Relaxed structures from a DFT study of a Si dangling bond (backed by three O) near the interface of SiO2 on Si0.75Ge0.25(001) strained to Si

They can include metastable forms and reference structures, such as a clean host or a free molecule. Learned potentials proposed many of the starting structures, and made any amorphous part.

A reaction's end (FGe20H7O69Si113), relaxed in r2SCAN:
210
Lattice="10.8886 0 0 0 10.8886 0 0.5327 0.1803 30.2467" pbc="T T T"
O 8.335 2.721 0.242
O 2.824 8.207 0.154
Si 4.411 4.123 0.636
Si 1.664 7.114 0.595
Si 3.946 9.329 0.627
Si 1.293 1.286 0.707
Si 9.154 9.116 0.737
Si 7.257 1.576 0.754
Si 9.452 3.789 0.828
Si 7.463 7.389 0.752
Si 2.818 5.424 1.842
Si 5.59 8.211 1.937
Si 2.838 0.05 1.968
Si 8.331 5.534 1.96
Si 0.103 8.216 1.964
Si 5.692 2.778 2.05
Si 8.297 10.859 2.087
Si 0.054 2.615 2.17
Si 4.224 1.413 3.322
Si 1.507 4.078 3.312
Si 4.211 6.784 3.253
Si 1.478 9.565 3.34
Si 7.009 4.161 3.392
Si 9.708 6.816 3.37
Si 6.86 9.56 3.402
Si 9.618 1.287 3.512
Si 2.877 8.18 4.648
Si 2.882 2.768 4.705
Ge 5.54 5.455 4.738
Si 8.303 8.195 4.704
Ge 5.515 0.029 4.785
Si 8.317 2.764 4.774
Ge 0.146 5.418 4.754
Ge 0.129 10.83 4.835
Ge 1.525 1.404 6.145
Ge 1.541 6.841 6.123
Ge 6.949 6.848 6.14
Si 4.16 9.508 6.135
Ge 6.936 1.418 6.171
Si 4.196 4.086 6.151
Si 9.668 4.067 6.174
Si 9.615 9.485 6.185
Si 5.551 2.763 7.544
Si 8.307 5.436 7.516
Si 2.873 5.453 7.535
Si 5.547 8.2 7.523
Si 11.008 8.159 7.525
Si 2.848 10.88 7.526
Si 8.296 10.893 7.541
Si 11.019 2.732 7.553
Si 4.188 1.387 8.867
Si 9.641 1.376 8.912
Si 1.517 4.076 8.89
Si 6.952 4.09 8.895
Si 4.207 6.836 8.905
Si 9.654 6.798 8.877
Si 1.479 9.52 8.882
Si 6.919 9.542 8.89
Si 8.297 8.168 10.216
Si 2.884 2.744 10.266
Si 8.3 2.751 10.288
Ge 5.574 5.443 10.287
Ge 11.004 5.409 10.268
Si 2.85 8.205 10.27
Ge 5.526 10.915 10.267
Ge 10.996 10.864 10.292
Si 9.596 9.477 11.644
Ge 1.533 1.376 11.675
Ge 6.893 1.42 11.701
Si 4.219 4.072 11.691
Si 9.655 4.068 11.7
Ge 1.512 6.798 11.671
Ge 6.977 6.836 11.693
Si 4.164 9.571 11.678
Si 11.037 2.722 13.043
Si 10.935 8.108 13.008
Si 5.553 8.239 12.993
Si 8.225 10.828 12.987
Si 2.909 5.436 13.065
Si 8.333 5.434 13.093
Si 2.857 10.908 13.131
Si 5.535 2.785 13.16
Si 9.608 1.293 14.252
Si 1.417 9.437 14.315
Si 1.551 4.061 14.403
Si 4.265 6.89 14.37
Si 6.873 9.531 14.425
Si 6.975 4.138 14.502
Si 9.643 6.802 14.498
Si 4.181 1.421 14.558
Si 10.893 10.753 15.59
Si 8.37 2.653 15.701
Si 2.802 8.163 15.699
Ge 11.086 5.41 15.815
Ge 5.764 5.741 15.841
Si 8.258 8.216 15.8
Si 3.021 2.977 15.938
Ge 5.573 10.917 15.906
O 1.064 0.873 16.331
Si 10.073 3.616 16.983
Si 4.203 4.603 17.079
Si 1.81 6.576 17.116
Si 3.951 9.615 17.1
Si 9.405 9.753 17.086
Si 7.292 1.163 17.15
O 2.316 2.632 17.441
Si 0.81 2.011 17.457
Ge 6.924 7.183 17.499
O 3.023 5.608 17.647
O 8.365 10.909 17.648
H 3.02 10.542 17.801
H 9.644 3.985 18.344
O 5.006 3.976 18.351
O 1.098 7.218 18.432
O 9.984 8.966 18.406
O 6.793 2.009 18.456
Si 5.328 8.564 18.619
O 0.341 1.251 18.805
Si 6.311 3.41 19.107
O 7.538 4.477 19.14
O 9.581 6.409 19.16
Si 10.617 7.669 19.154
Si 8.001 6.03 19.371
O 5.935 9.849 19.468
O 4.743 7.531 19.764
Si 10.928 1.209 20.385
O 5.845 3.128 20.614
O 9.337 1.141 20.73
O 11.002 8.12 20.652
O 4.678 0.795 21.037
O 0.661 2.556 21.01
O 7.751 6.334 20.962
Si 5.651 10.397 20.972
O 0.715 10.74 20.967
O 3.261 2.952 21.249
Si 4.556 7.665 21.374
Si 4.734 2.35 21.48
Si 10.949 9.408 21.63
O 7.058 10.846 21.596
O 1.588 4.949 21.664
O 3.034 7.252 21.733
Si 1.802 3.34 21.817
O 4.918 9.195 21.785
Si 8.607 0.24 21.879
O 9.386 9.712 21.948
O 5.527 6.675 22.195
Si 7.028 6.123 22.405
Si 2.337 6.063 22.577
O 7.006 4.565 22.87
O 5.215 2.555 23.013
O 0.857 9.066 22.973
O 8.72 1.015 23.282
O 3.496 5.233 23.347
O 1.61 2.856 23.367
O 7.72 6.983 23.592
O 1.358 6.642 23.715
Si 6.218 3.525 23.844
H 1.071 1.454 23.965
H 2.048 3.346 24.08
Si 0.691 8.039 24.197
F 0.78 0.617 24.31
O 10.036 7.747 24.49
Si 8.086 1.228 24.744
O 7.203 2.585 24.704
O 5.364 4.399 24.909
Si 3.938 5.14 24.892
Si 8.593 7.234 24.933
O 7.182 10.814 25.138
O 2.762 4.217 25.542
O 1.385 8.603 25.52
O 4.039 6.598 25.559
O 8.723 5.828 25.746
O 9.29 1.459 25.79
O 7.964 8.383 25.896
O 5.444 8.84 25.944
Si 6.887 9.571 26.144
H 2.853 10.611 26.077
O 0.749 2.741 26.382
Si 4.541 7.685 26.656
Si 2.153 9.462 26.652
Si 10.157 2.259 26.881
Si 2.033 3.598 26.852
O 9.359 3.634 27.233
Si 8.969 5.211 27.225
O 3.256 8.429 27.297
O 3.108 2.644 27.584
O 6.928 10.203 27.644
O 5.283 4.174 27.654
O 1.639 4.829 27.81
O 5.399 6.853 27.762
O 1.097 9.982 27.767
O 10.18 6.059 27.924
O 5.365 1.465 27.965
O 10.377 1.226 28.116
O 7.601 5.384 28.06
Si 4.565 2.839 28.252
Si 6.018 5.466 28.331
Si 6.157 0.254 28.712
Si 0.58 5.566 28.782
Si 11.037 10.789 28.795
O 9.923 9.773 29.406
O 1.376 6.769 29.509
O 5.111 10.216 29.534
H 7.709 7.337 29.564
O 7.225 0.962 29.69
O 4.425 3.131 29.842
O 10.925 4.481 29.843
O 5.764 5.384 29.937
H 2.345 2.419 29.971
O 0.981 0.345 30.105

A reaction's end (FGe20H7O69Si113), relaxed in r2SCAN:
210
Lattice="10.8886 0 0 0 10.8886 0 0.5327 0.1803 30.2467" pbc="T T T"
O 2.793 8.189 0.169
O 8.313 2.698 0.263
Si 1.634 7.095 0.612
Si 3.917 9.308 0.647
Si 1.263 1.266 0.726
Si 4.386 4.122 0.665
Si 7.232 1.559 0.782
Si 9.428 3.769 0.847
Si 7.431 7.369 0.782
Si 9.112 9.101 0.779
Si 2.791 5.415 1.87
Si 2.81 0.032 1.986
Si 8.307 5.515 1.982
Si 0.075 8.199 1.983
Si 5.56 8.195 1.963
Si 5.667 2.768 2.072
Si 8.267 10.848 2.125
Si 10.919 2.599 2.192
Si 4.198 1.399 3.34
Si 1.482 4.063 3.335
Si 4.184 6.771 3.282
Si 6.986 4.145 3.416
Si 9.683 6.799 3.392
Si 1.453 9.547 3.36
Si 6.829 9.544 3.431
Si 9.597 1.274 3.54
Si 2.859 2.755 4.726
Si 2.852 8.168 4.674
Si 8.279 8.18 4.727
Si 8.296 2.752 4.8
Ge 0.122 5.404 4.777
Ge 5.518 5.441 4.76
Ge 5.487 10.907 4.809
Ge 0.109 10.815 4.858
Ge 1.519 6.828 6.147
Ge 1.504 1.39 6.168
Ge 6.914 1.404 6.193
Si 4.175 4.072 6.172
Si 9.646 4.055 6.199
Ge 6.927 6.834 6.163
Si 4.135 9.496 6.16
Si 9.593 9.471 6.207
Si 8.287 5.425 7.539
Si 10.987 8.148 7.548
Si 5.527 8.189 7.545
Si 11 2.72 7.575
Si 5.532 2.752 7.566
Si 2.853 5.441 7.557
Si 2.827 10.869 7.551
Si 8.276 10.88 7.562
Si 4.169 1.376 8.889
Si 9.622 1.364 8.933
Si 1.498 4.064 8.911
Si 6.932 4.079 8.917
Si 4.188 6.825 8.927
Si 9.635 6.786 8.899
Si 1.46 9.509 8.905
Si 6.9 9.53 8.911
Si 8.279 8.157 10.237
Si 2.867 2.734 10.288
Si 8.284 2.741 10.309
Ge 5.556 5.434 10.309
Ge 10.988 5.398 10.288
Si 2.833 8.195 10.292
Ge 5.509 10.905 10.286
Ge 10.978 10.854 10.314
Ge 1.518 1.366 11.696
Ge 6.875 1.411 11.72
Si 4.202 4.063 11.712
Si 9.64 4.058 11.721
Ge 1.497 6.787 11.691
Ge 6.961 6.827 11.714
Si 9.579 9.467 11.664
Si 4.149 9.562 11.699
Si 10.919 8.097 13.026
Si 5.541 8.232 13.014
Si 8.208 10.818 13.004
Si 11.024 2.713 13.065
Si 2.895 5.427 13.087
Si 8.32 5.426 13.114
Si 5.521 2.778 13.179
Si 2.843 10.899 13.152
Si 9.592 1.282 14.266
Si 1.403 9.425 14.331
Si 1.538 4.052 14.427
Si 4.253 6.883 14.388
Si 6.864 9.523 14.447
Si 6.962 4.13 14.521
Si 9.63 6.794 14.519
Si 4.168 1.415 14.578
Si 10.882 10.746 15.603
Si 8.363 2.647 15.716
Si 2.79 8.155 15.717
Ge 11.074 5.405 15.839
Si 8.256 8.215 15.824
Ge 5.755 5.739 15.857
Ge 5.564 10.914 15.923
Si 3.009 2.968 15.963
O 1.059 0.885 16.313
Si 10.063 3.609 17.004
Si 4.193 4.6 17.094
Si 1.8 6.572 17.139
Si 3.938 9.611 17.111
Si 9.406 9.752 17.115
Si 7.287 1.158 17.165
Si 0.797 1.997 17.465
O 2.304 2.618 17.465
Ge 6.919 7.181 17.519
O 3.014 5.602 17.666
O 8.355 10.901 17.668
H 3.007 10.537 17.814
O 5.008 3.979 18.359
H 9.63 3.976 18.364
O 9.984 8.97 18.44
O 6.797 2.014 18.465
O 1.095 7.217 18.457
Si 5.318 8.566 18.629
O 11.195 1.192 18.782
Si 6.313 3.413 19.117
O 7.538 4.484 19.162
O 9.58 6.421 19.205
Si 10.623 7.675 19.189
Si 7.997 6.037 19.396
O 5.92 9.855 19.474
O 4.727 7.537 19.775
Si 10.909 1.232 20.37
O 5.839 3.122 20.616
O 9.318 1.173 20.729
O 11.034 8.137 20.684
O 0.655 2.608 20.9
O 4.638 0.801 21.029
O 7.734 6.347 20.983
Si 5.624 10.414 20.972
O 0.69 10.778 21.001
O 3.245 2.982 21.232
Si 4.539 7.674 21.384
Si 4.704 2.36 21.467
O 1.574 4.969 21.638
Si 10.921 9.438 21.639
O 7.024 10.895 21.593
O 3.015 7.274 21.746
Si 1.77 3.35 21.794
O 4.913 9.203 21.794
Si 8.581 0.253 21.856
O 9.338 9.71 21.881
O 5.498 6.669 22.201
Si 6.999 6.122 22.417
Si 2.309 6.071 22.566
O 6.992 4.561 22.871
O 5.199 2.562 22.995
O 0.763 9.157 23.044
O 8.733 0.969 23.288
O 1.516 2.817 23.295
O 3.453 5.247 23.363
O 7.665 6.979 23.621
O 1.308 6.677 23.674
Si 6.202 3.517 23.839
H 1.992 3.196 24.041
Si 0.628 8.041 24.2
O 9.981 7.734 24.498
Si 8.077 1.21 24.737
O 7.201 2.569 24.681
H 4.452 1.412 24.893
O 5.346 4.391 24.902
Si 3.91 5.12 24.898
Si 8.543 7.218 24.958
O 7.178 10.798 25.15
H 4.509 1.301 25.622
O 2.753 4.191 25.563
O 4.015 6.578 25.577
O 1.313 8.563 25.552
O 9.302 1.436 25.768
O 8.685 5.811 25.768
O 7.926 8.367 25.929
O 5.41 8.835 25.967
F 2.744 10.638 26.096
Si 6.856 9.565 26.162
O 0.734 2.703 26.397
Si 4.521 7.665 26.667
Si 2.061 9.363 26.72
Si 10.138 2.238 26.885
Si 2.013 3.573 26.859
O 9.332 3.609 27.237
Si 8.938 5.187 27.242
O 3.221 8.397 27.313
O 3.073 2.633 27.628
O 5.248 4.164 27.679
O 6.896 10.204 27.657
O 1.597 4.809 27.808
O 5.378 6.843 27.78
O 1.026 9.895 27.828
O 10.146 6.035 27.945
O 5.339 1.463 28.018
O 10.343 1.187 28.112
O 7.572 5.356 28.083
Si 4.53 2.834 28.288
Si 5.99 5.453 28.353
Si 6.129 0.24 28.742
Si 0.552 5.539 28.795
Si 10.982 10.763 28.829
O 9.858 9.768 29.449
O 1.352 6.743 29.523
H 7.686 7.325 29.591
O 5.085 10.19 29.553
O 7.203 0.931 29.725
O 4.388 3.135 29.876
O 10.9 4.455 29.858
H 2.318 2.396 29.988
O 5.737 5.38 29.96
O 0.943 0.331 30.121

A reaction's end (FGe20H7O69Si113), relaxed in HSE06:
210
Lattice="10.8886 0 0 0 10.8886 0 0.5327 0.1803 30.2467" pbc="T T T"
O 2.831 8.199 0.182
O 8.331 2.722 0.273
Si 4.417 4.13 0.646
Si 1.671 7.108 0.618
Si 1.297 1.274 0.717
Si 3.95 9.322 0.65
Si 7.257 1.574 0.773
Si 7.474 7.388 0.784
Si 9.164 9.117 0.758
Si 9.451 3.786 0.852
Si 2.829 5.426 1.861
Si 2.832 0.037 1.986
Si 8.333 5.53 1.985
Si 0.108 8.21 1.981
Si 5.596 8.207 1.956
Si 5.688 2.775 2.06
Si 8.3 10.858 2.101
Si 0.06 2.607 2.179
Si 4.22 1.409 3.329
Si 1.514 4.072 3.318
Si 4.216 6.784 3.269
Si 7.007 4.155 3.403
Si 9.711 6.813 3.385
Si 1.48 9.556 3.357
Si 6.865 9.557 3.413
Si 9.621 1.285 3.522
Si 2.884 2.765 4.712
Ge 5.541 5.45 4.748
Si 2.881 8.176 4.66
Si 8.306 8.193 4.712
Si 8.319 2.762 4.78
Ge 0.151 5.411 4.759
Ge 0.129 10.825 4.845
Ge 5.515 10.916 4.789
Ge 1.544 6.836 6.13
Ge 6.952 6.845 6.146
Si 4.161 9.505 6.141
Ge 1.526 1.402 6.151
Ge 6.938 1.415 6.174
Si 4.196 4.082 6.157
Si 9.669 4.063 6.178
Si 9.614 9.481 6.192
Si 5.552 2.761 7.546
Si 2.875 5.448 7.539
Si 8.31 5.432 7.517
Si 5.548 8.199 7.526
Si 11.008 8.155 7.526
Si 2.85 10.876 7.529
Si 8.297 10.889 7.543
Si 11.018 2.73 7.555
Si 4.189 1.385 8.864
Si 9.64 1.374 8.91
Si 1.518 4.072 8.888
Si 6.954 4.086 8.891
Si 4.207 6.835 8.904
Si 9.655 6.795 8.874
Si 1.481 9.516 8.878
Si 6.92 9.538 8.889
Si 8.298 8.164 10.209
Si 2.885 2.741 10.259
Si 8.3 2.747 10.283
Ge 5.575 5.44 10.279
Ge 11.006 5.408 10.263
Si 2.849 8.203 10.265
Ge 5.528 10.913 10.263
Ge 10.996 10.86 10.284
Si 9.596 9.473 11.634
Ge 1.535 1.371 11.665
Ge 6.893 1.418 11.699
Si 4.219 4.069 11.68
Si 9.653 4.066 11.69
Ge 1.513 6.797 11.668
Ge 6.976 6.835 11.684
Si 4.161 9.57 11.669
Si 11.036 2.72 13.026
Si 10.933 8.111 13.001
Si 5.548 8.237 12.978
Si 8.227 10.82 12.978
Si 2.913 5.432 13.053
Si 8.332 5.431 13.079
Si 2.856 10.904 13.121
Si 5.53 2.784 13.15
Si 9.613 1.291 14.234
Si 1.418 9.439 14.308
Si 1.549 4.055 14.381
Si 4.263 6.889 14.355
Si 6.868 9.525 14.408
Si 4.176 1.418 14.545
Si 6.971 4.137 14.483
Si 9.635 6.802 14.48
Si 10.887 10.751 15.578
Si 8.368 2.648 15.67
Si 2.804 8.159 15.685
Ge 11.084 5.409 15.782
Ge 5.764 5.742 15.824
Si 8.241 8.205 15.782
Si 3.009 2.973 15.919
Ge 5.571 10.913 15.886
O 1.044 0.854 16.353
Si 10.065 3.619 16.945
Si 7.293 1.163 17.123
Si 4.196 4.598 17.054
Si 1.806 6.569 17.092
Si 3.954 9.609 17.086
Si 9.39 9.745 17.053
Si 0.797 2.018 17.447
O 2.302 2.633 17.415
Ge 6.918 7.176 17.495
O 3.017 5.602 17.62
O 8.362 10.906 17.614
H 3.022 10.537 17.78
O 5.009 3.974 18.318
H 9.62 4.004 18.296
O 6.797 2.019 18.42
O 1.083 7.205 18.401
O 9.975 8.951 18.363
Si 5.324 8.565 18.616
O 11.213 1.303 18.815
Si 6.307 3.408 19.083
O 7.532 4.475 19.135
Si 10.611 7.668 19.126
O 9.574 6.412 19.16
Si 7.998 6.023 19.371
O 5.925 9.851 19.46
O 4.742 7.54 19.765
Si 10.916 1.239 20.392
O 5.826 3.117 20.581
O 11.01 8.143 20.612
O 9.328 1.171 20.744
O 4.661 0.793 21.02
O 0.65 2.575 21.031
O 7.753 6.319 20.962
Si 5.641 10.405 20.96
O 0.697 10.761 20.954
O 3.25 2.954 21.244
Si 4.564 7.675 21.374
Si 4.721 2.347 21.458
Si 10.932 9.421 21.595
O 7.045 10.868 21.578
O 1.595 4.961 21.674
O 3.046 7.257 21.735
Si 1.801 3.353 21.824
O 4.919 9.205 21.781
Si 8.595 0.242 21.865
O 9.364 9.71 21.888
O 5.543 6.698 22.195
Si 7.034 6.124 22.407
Si 2.34 6.08 22.582
O 6.984 4.569 22.871
O 5.211 2.55 22.985
O 0.817 9.083 22.951
O 8.72 0.966 23.291
O 1.62 2.872 23.374
O 3.49 5.254 23.362
O 7.742 6.967 23.594
O 1.351 6.673 23.7
Si 6.203 3.513 23.83
H 1.155 1.458 23.989
H 2.037 3.378 24.085
Si 0.683 8.066 24.185
F 0.908 0.626 24.364
O 10.038 7.766 24.508
Si 8.084 1.221 24.743
O 7.198 2.571 24.671
O 5.338 4.358 24.905
Si 3.934 5.136 24.902
Si 8.599 7.238 24.941
O 7.18 10.82 25.169
O 1.397 8.639 25.49
O 2.743 4.236 25.554
O 4.07 6.585 25.571
O 9.293 1.482 25.774
O 8.74 5.841 25.763
O 7.953 8.386 25.893
O 5.441 8.841 25.975
H 2.874 10.617 26.119
Si 6.882 9.572 26.165
O 0.748 2.75 26.412
Si 4.541 7.677 26.672
Si 2.153 9.462 26.654
Si 10.152 2.262 26.884
Si 2.034 3.606 26.868
O 9.352 3.635 27.24
Si 8.976 5.214 27.237
O 3.239 8.407 27.29
O 3.122 2.659 27.584
O 5.31 4.168 27.67
O 6.921 10.202 27.664
O 1.643 4.822 27.841
O 5.39 6.847 27.783
O 1.084 9.966 27.764
O 10.19 6.049 27.942
O 5.361 1.464 27.999
O 10.361 1.206 28.101
O 7.607 5.402 28.066
Si 4.573 2.846 28.266
Si 6.028 5.467 28.345
Si 6.156 0.253 28.737
Si 0.584 5.559 28.808
Si 11.035 10.783 28.791
O 9.933 9.77 29.429
O 1.381 6.755 29.541
H 7.726 7.329 29.598
O 5.118 10.215 29.566
O 7.224 0.961 29.711
O 4.414 3.154 29.848
O 10.919 4.484 29.868
H 2.384 2.409 30.005
O 5.779 5.381 29.95
O 0.988 0.36 30.085

A reaction's end (FGe20H7O69Si113), relaxed in HSE06:
210
Lattice="10.8886 0 0 0 10.8886 0 0.5327 0.1803 30.2467" pbc="T T T"
O 2.802 8.184 0.195
O 8.31 2.702 0.293
Si 1.643 7.091 0.632
Si 1.269 1.257 0.736
Si 4.395 4.13 0.673
Si 3.922 9.304 0.669
Si 7.232 1.559 0.799
Si 7.443 7.37 0.812
Si 9.124 9.104 0.799
Si 9.428 3.769 0.871
Si 2.804 5.418 1.886
Si 2.806 0.021 2.004
Si 8.31 5.513 2.007
Si 0.081 8.194 1.999
Si 5.567 8.194 1.981
Si 5.664 2.766 2.082
Si 8.269 10.848 2.138
Si 10.925 2.592 2.2
Si 4.195 1.397 3.347
Si 1.489 4.059 3.34
Si 4.189 6.773 3.296
Si 6.985 4.141 3.427
Si 9.687 6.799 3.406
Si 1.455 9.54 3.376
Si 6.834 9.543 3.441
Si 9.599 1.274 3.549
Si 2.861 2.753 4.733
Si 2.856 8.166 4.685
Si 8.282 8.181 4.733
Si 8.298 2.751 4.806
Ge 0.129 5.4 4.782
Ge 5.519 5.439 4.771
Ge 5.488 10.906 4.813
Ge 0.108 10.812 4.866
Ge 1.505 1.389 6.173
Ge 6.915 1.403 6.197
Si 4.174 4.07 6.179
Si 9.648 4.053 6.202
Ge 1.522 6.824 6.153
Ge 6.93 6.834 6.169
Si 4.137 9.495 6.166
Si 9.592 9.469 6.213
Si 8.29 5.422 7.54
Si 10.987 8.145 7.549
Si 5.527 8.189 7.547
Si 10.998 2.719 7.577
Si 5.532 2.751 7.568
Si 2.855 5.438 7.561
Si 2.829 10.867 7.553
Si 8.277 10.878 7.564
Si 4.169 1.376 8.886
Si 9.62 1.364 8.931
Si 1.498 4.062 8.909
Si 6.934 4.076 8.914
Si 4.187 6.825 8.925
Si 9.635 6.785 8.896
Si 1.46 9.506 8.902
Si 6.9 9.528 8.91
Si 8.279 8.156 10.23
Si 2.867 2.733 10.281
Si 8.282 2.739 10.305
Ge 5.557 5.433 10.302
Ge 10.988 5.399 10.284
Si 2.832 8.194 10.288
Ge 5.509 10.905 10.283
Ge 10.977 10.852 10.307
Ge 1.518 1.364 11.688
Ge 6.874 1.411 11.719
Si 4.201 4.061 11.702
Si 9.637 4.058 11.712
Ge 1.496 6.787 11.689
Ge 6.959 6.827 11.707
Si 9.578 9.465 11.655
Si 4.145 9.563 11.691
Si 11.021 2.713 13.049
Si 10.916 8.101 13.02
Si 5.535 8.232 13.001
Si 8.209 10.813 12.995
Si 2.897 5.424 13.076
Si 8.317 5.425 13.102
Si 2.841 10.897 13.143
Si 5.515 2.778 13.171
Si 9.595 1.282 14.249
Si 1.402 9.428 14.325
Si 1.535 4.049 14.407
Si 4.249 6.883 14.374
Si 6.858 9.52 14.432
Si 6.957 4.131 14.504
Si 9.622 6.796 14.503
Si 4.161 1.414 14.566
Si 10.876 10.747 15.591
Si 8.359 2.644 15.687
Si 2.789 8.153 15.704
Ge 11.071 5.405 15.809
Ge 5.753 5.741 15.843
Si 8.239 8.207 15.808
Si 2.995 2.965 15.946
Ge 5.56 10.911 15.905
O 1.04 0.871 16.329
Si 10.054 3.612 16.969
Si 7.285 1.161 17.14
Si 4.184 4.597 17.073
Si 1.794 6.567 17.118
Si 3.94 9.607 17.098
Si 9.39 9.747 17.085
O 2.289 2.62 17.442
Si 0.784 2.004 17.456
Ge 6.911 7.176 17.515
O 3.006 5.599 17.641
O 8.35 10.902 17.636
H 3.007 10.533 17.794
O 5.008 3.979 18.331
H 9.606 3.995 18.319
O 6.797 2.026 18.432
O 1.078 7.208 18.429
O 9.974 8.958 18.399
Si 5.311 8.566 18.627
O 11.18 1.237 18.791
Si 6.305 3.413 19.097
O 7.528 4.483 19.16
O 9.572 6.426 19.204
Si 10.614 7.678 19.165
Si 7.994 6.032 19.397
O 5.908 9.855 19.469
O 4.722 7.544 19.775
Si 10.9 1.254 20.377
O 5.817 3.113 20.588
O 11.035 8.161 20.647
O 9.313 1.19 20.744
O 0.644 2.62 20.921
O 4.633 0.796 21.026
O 7.737 6.335 20.984
Si 5.62 10.413 20.966
O 0.683 10.794 20.989
O 3.235 2.972 21.243
Si 4.544 7.678 21.383
Si 4.696 2.354 21.456
Si 10.917 9.45 21.613
O 7.023 10.892 21.579
O 1.582 4.971 21.651
O 3.025 7.271 21.748
Si 1.767 3.353 21.809
O 4.913 9.206 21.792
Si 8.576 0.252 21.852
O 9.336 9.714 21.855
O 5.511 6.684 22.198
Si 7.004 6.122 22.419
Si 2.313 6.079 22.573
O 6.978 4.565 22.874
O 5.204 2.557 22.977
O 0.754 9.162 23.018
O 8.722 0.942 23.295
O 1.513 2.824 23.308
O 3.45 5.261 23.378
O 7.679 6.967 23.625
O 1.306 6.695 23.665
Si 6.194 3.511 23.831
H 1.976 3.21 24.056
Si 0.624 8.059 24.184
O 9.982 7.751 24.494
Si 8.075 1.209 24.74
O 7.197 2.564 24.664
H 4.474 1.334 24.84
O 5.329 4.364 24.9
Si 3.908 5.117 24.908
Si 8.552 7.225 24.96
O 7.181 10.807 25.179
O 1.313 8.591 25.528
H 4.471 1.246 25.576
O 2.741 4.208 25.577
O 4.039 6.57 25.586
O 9.304 1.458 25.758
O 8.711 5.829 25.78
O 7.928 8.375 25.925
O 5.418 8.83 25.991
F 2.739 10.648 26.114
Si 6.858 9.568 26.18
O 0.738 2.706 26.417
Si 4.522 7.661 26.677
Si 2.054 9.367 26.714
Si 10.138 2.243 26.886
Si 2.014 3.58 26.874
O 9.336 3.615 27.24
Si 8.948 5.194 27.25
O 3.211 8.392 27.297
O 3.087 2.649 27.633
O 5.273 4.159 27.693
O 6.89 10.204 27.676
O 1.594 4.802 27.833
O 5.365 6.838 27.798
O 1.014 9.883 27.822
O 5.335 1.462 28.045
O 10.154 6.032 27.966
O 10.333 1.174 28.098
O 7.578 5.374 28.079
Si 4.539 2.841 28.301
Si 5.999 5.455 28.363
Si 6.129 0.241 28.763
Si 0.554 5.535 28.82
Si 10.983 10.761 28.826
O 9.871 9.77 29.47
O 1.362 6.729 29.55
H 7.703 7.317 29.623
O 5.094 10.193 29.583
O 7.203 0.935 29.742
O 4.384 3.155 29.882
O 10.896 4.462 29.885
H 2.359 2.389 30.023
O 5.754 5.378 29.969
O 0.955 0.347 30.1
